Relaxed surfaces of Mg3Sb2 (P42/nmc)

Miller indices refer to the conventional cell with roughly a = 9.4 Å, c = 13.3 Å. A slab's termination, or an adsorbate's site, needn't be the most stable one. Unless it was free, the lattice is the bulk crystal's, which may come from another functional.

A (101) slab (48 Mg and 32 Sb atoms), relaxed in r2SCAN:
80
Lattice="9.3746 0 0 0 16.3514 0 0 0 28.056" pbc="T T F"
Mg 7.031 12.53 7.528
Mg 2.344 4.052 7.608
Mg 4.801 8.218 7.671
Mg 9.261 8.218 7.671
Sb 2.344 9.517 7.895
Mg 7.031 4.271 8.01
Sb 7.031 9.812 7.975
Sb 4.724 13.808 8.225
Sb 9.337 13.808 8.225
Sb 2.344 1.437 8.349
Sb 0.089 5.519 8.269
Sb 4.598 5.519 8.269
Sb 7.031 1.574 8.457
Mg 2.344 15.055 8.957
Mg 0.359 11.19 9.176
Mg 4.328 11.19 9.176
Mg 7.031 15.222 9.209
Mg 0.052 2.587 9.386
Mg 4.635 2.587 9.386
Mg 2.344 7.094 9.406
Mg 7.031 9.743 10.869
Mg 4.761 13.861 11.121
Mg 9.301 13.861 11.121
Mg 4.814 5.542 11.206
Mg 9.248 5.542 11.206
Mg 2.344 1.39 11.336
Mg 7.031 1.528 11.427
Sb 7.031 7.152 11.992
Sb 4.735 11.065 11.996
Sb 9.327 11.065 11.996
Sb 2.344 14.984 12.004
Sb 0.037 2.896 12.219
Sb 4.65 2.896 12.219
Sb 2.344 6.873 12.175
Sb 7.031 15.128 12.198
Mg 0.144 8.479 13.039
Mg 4.544 8.479 13.039
Mg 2.344 12.234 13.031
Mg 2.344 4.266 13.243
Mg 7.031 12.345 13.206
Mg 7.031 6.939 14.813
Mg 2.344 15.21 14.85
Mg 4.831 2.725 15.017
Mg 9.231 2.725 15.017
Mg 7.031 15.322 15.025
Sb 4.724 8.308 15.837
Sb 9.338 8.308 15.837
Sb 7.031 4.332 15.881
Sb 2.344 12.427 15.858
Sb 0.047 0.139 16.06
Sb 4.64 0.139 16.06
Sb 2.344 4.052 16.064
Sb 7.031 12.572 16.052
Mg 2.344 9.676 16.629
Mg 7.031 9.814 16.72
Mg 0.127 5.662 16.85
Mg 4.56 5.662 16.85
Mg 0.074 13.695 16.935
Mg 4.613 13.695 16.935
Mg 2.344 1.461 17.187
Mg 7.031 4.11 18.65
Mg 4.74 8.617 18.67
Mg 9.322 8.617 18.67
Mg 2.344 12.334 18.847
Mg 5.046 0.014 18.88
Mg 9.016 0.014 18.88
Mg 7.031 12.5 19.099
Sb 2.344 9.63 19.599
Sb 7.031 9.767 19.707
Sb 4.777 5.685 19.787
Sb 9.285 5.685 19.787
Sb 0.037 13.748 19.831
Sb 4.65 13.748 19.831
Mg 2.344 6.933 20.046
Sb 2.344 1.393 20.081
Sb 7.031 1.687 20.161
Mg 0.113 2.986 20.385
Mg 4.574 2.986 20.385
Mg 7.031 7.152 20.448
Mg 2.344 15.026 20.528

A (101) slab (48 Mg and 32 Sb atoms), relaxed in r2SCAN:
80
Lattice="9.3746 0 0 0 16.3514 0 0 0 27.8938" pbc="T T F"
Mg 7.031 15.232 7.376
Mg 4.745 2.836 7.616
Mg 9.317 2.836 7.616
Mg 4.801 10.937 7.629
Mg 9.261 10.937 7.629
Mg 2.344 6.684 7.879
Sb 2.344 12.28 7.89
Sb 7.031 12.558 8.015
Sb 4.729 0.131 8.122
Sb 9.333 0.131 8.122
Sb 2.344 3.963 8.113
Sb 0.061 8.236 8.097
Sb 4.626 8.236 8.097
Mg 7.031 6.873 8.174
Sb 7.031 4.114 8.276
Mg 2.344 9.741 9.247
Mg 0.346 13.906 9.165
Mg 4.341 13.906 9.165
Mg 2.344 1.204 9.256
Mg 7.031 1.282 9.485
Mg 2.344 4.236 10.945
Mg 7.031 12.321 10.879
Mg 4.798 8.155 10.96
Mg 9.264 8.155 10.96
Mg 7.031 4.332 11.111
Sb 7.031 9.705 11.915
Sb 2.344 9.471 12.022
Sb 4.733 13.697 11.961
Sb 9.329 13.697 11.961
Sb 2.344 1.487 12.101
Sb 0.044 5.536 12.092
Sb 4.644 5.536 12.092
Sb 7.031 1.624 12.279
Mg 2.344 15.065 12.703
Mg 7.031 15.203 12.814
Mg 0.143 11.008 12.938
Mg 4.544 11.008 12.938
Mg 0.061 2.805 13.029
Mg 4.627 2.805 13.029
Mg 2.344 6.915 13.15
Mg 7.031 9.664 14.744
Mg 4.748 13.774 14.864
Mg 9.314 13.774 14.864
Mg 4.83 5.57 14.956
Mg 9.232 5.57 14.956
Mg 2.344 1.376 15.08
Mg 7.031 1.514 15.191
Sb 2.344 14.955 15.615
Sb 4.731 11.043 15.802
Sb 9.331 11.043 15.802
Sb 7.031 15.092 15.793
Sb 0.046 2.882 15.932
Sb 4.642 2.882 15.932
Sb 7.031 7.108 15.872
Sb 2.344 6.874 15.979
Mg 2.344 12.247 16.783
Mg 0.111 8.424 16.933
Mg 4.577 8.424 16.933
Mg 7.031 12.343 16.949
Mg 2.344 4.258 17.015
Mg 2.344 15.297 18.408
Mg 7.031 6.837 18.646
Mg 7.031 15.374 18.638
Mg 5.034 2.673 18.728
Mg 9.028 2.673 18.728
Sb 2.344 12.465 19.618
Mg 2.344 9.706 19.72
Sb 0.041 0.097 19.771
Sb 4.646 0.097 19.771
Sb 4.748 8.343 19.797
Sb 9.314 8.343 19.797
Sb 7.031 12.616 19.781
Sb 2.344 4.021 19.879
Sb 7.031 4.299 20.004
Mg 7.031 9.895 20.015
Mg 0.114 5.642 20.265
Mg 4.574 5.642 20.265
Mg 0.057 13.743 20.278
Mg 4.63 13.743 20.278
Mg 2.344 1.347 20.518

A (100) slab (48 Mg and 32 Sb atoms), relaxed in r2SCAN:
80
Lattice="9.3746 0 0 0 13.3972 0 0 0 33.4171" pbc="T T F"
Sb 4.773 3.506 7.286
Sb 9.289 3.506 7.286
Mg 7.031 1.942 7.426
Mg 2.344 4.682 7.698
Mg 7.031 5.119 7.69
Sb 7.031 0.036 9.399
Sb 2.344 13.167 9.456
Mg 0.319 1.83 9.603
Mg 4.369 1.83 9.603
Sb 2.344 6.601 9.694
Mg 4.753 5.199 9.807
Mg 9.309 5.199 9.807
Sb 7.031 6.829 9.828
Mg 4.784 11.9 9.989
Mg 9.278 11.9 9.989
Mg 7.031 1.605 11.848
Mg 2.344 8.392 11.826
Mg 7.031 8.614 11.937
Sb 4.721 3.305 12.009
Sb 9.341 3.305 12.009
Mg 2.344 4.903 12.081
Sb 0.066 10.104 12.07
Sb 4.621 10.104 12.07
Mg 2.344 11.958 12.084
Mg 7.031 5.052 12.168
Sb 7.031 0.163 14.259
Sb 2.344 6.727 14.325
Mg 0.155 1.81 14.361
Mg 4.532 1.81 14.361
Sb 7.031 6.899 14.375
Mg 0.052 8.319 14.381
Mg 4.635 8.319 14.381
Mg 4.841 11.747 14.418
Mg 9.221 11.747 14.418
Sb 2.344 13.387 14.48
Mg 2.344 4.9 16.521
Mg 7.031 5.067 16.553
Mg 7.031 1.637 16.658
Sb 4.725 3.369 16.721
Sb 9.337 3.369 16.721
Sb 0.037 10.029 16.696
Sb 4.65 10.029 16.696
Mg 2.344 11.761 16.759
Mg 2.344 8.33 16.865
Mg 7.031 8.497 16.896
Sb 7.031 0.01 18.938
Mg 0.154 1.65 18.999
Mg 4.533 1.65 18.999
Mg 4.74 5.078 19.036
Mg 9.322 5.078 19.036
Sb 2.344 6.499 19.043
Sb 7.031 6.67 19.092
Mg 4.842 11.587 19.057
Mg 9.219 11.587 19.057
Sb 2.344 13.235 19.158
Mg 2.344 8.345 21.249
Mg 7.031 1.439 21.333
Sb 4.753 3.294 21.347
Sb 9.309 3.294 21.347
Mg 7.031 8.495 21.337
Sb 0.034 10.093 21.409
Sb 4.654 10.093 21.409
Mg 2.344 4.784 21.48
Mg 7.031 5.005 21.591
Mg 2.344 11.792 21.569
Mg 0.097 1.497 23.428
Mg 4.59 1.497 23.428
Sb 2.344 6.568 23.589
Mg 0.066 8.198 23.61
Mg 4.621 8.198 23.61
Sb 7.031 6.797 23.724
Mg 5.006 11.567 23.814
Mg 9.056 11.567 23.814
Sb 7.031 0.23 23.961
Sb 2.344 13.362 24.018
Mg 2.344 8.278 25.727
Mg 7.031 8.715 25.72
Mg 2.344 11.455 25.991
Sb 0.085 9.891 26.131
Sb 4.602 9.891 26.131

A (001) slab (24 Mg and 16 Sb atoms), relaxed in r2SCAN:
40
Lattice="9.3746 0 0 0 9.3746 0 0 0 27.6541" pbc="T T F"
Sb 7.031 2.344 6.956
Sb 7.031 7.031 7.176
Mg 7.031 0.051 8.494
Mg 7.031 4.636 8.494
Mg 5.02 2.344 8.877
Mg 9.042 2.344 8.877
Mg 5.147 7.031 9.219
Mg 8.915 7.031 9.219
Sb 0.032 0.074 10.477
Sb 4.655 0.074 10.477
Sb 0.032 4.613 10.477
Sb 4.655 4.613 10.477
Mg 2.344 4.822 12.083
Mg 7.031 4.797 12.085
Mg 2.344 9.24 12.083
Mg 7.031 9.265 12.085
Mg 4.689 2.344 12.274
Mg 9.373 2.344 12.274
Sb 2.344 2.344 13.777
Sb 7.031 2.344 13.786
Sb 2.344 7.031 13.868
Sb 7.031 7.031 13.877
Mg 0.001 7.031 15.38
Mg 4.686 7.031 15.38
Mg 2.344 0.11 15.569
Mg 7.031 0.135 15.571
Mg 2.344 4.577 15.569
Mg 7.031 4.552 15.571
Sb 4.719 4.761 17.178
Sb 9.343 4.761 17.178
Sb 4.719 9.3 17.178
Sb 9.343 9.3 17.178
Mg 0.46 2.344 18.435
Mg 4.228 2.344 18.435
Mg 0.333 7.031 18.777
Mg 4.355 7.031 18.777
Mg 2.344 4.738 19.16
Mg 2.344 9.324 19.16
Sb 2.344 2.344 20.478
Sb 2.344 7.031 20.698
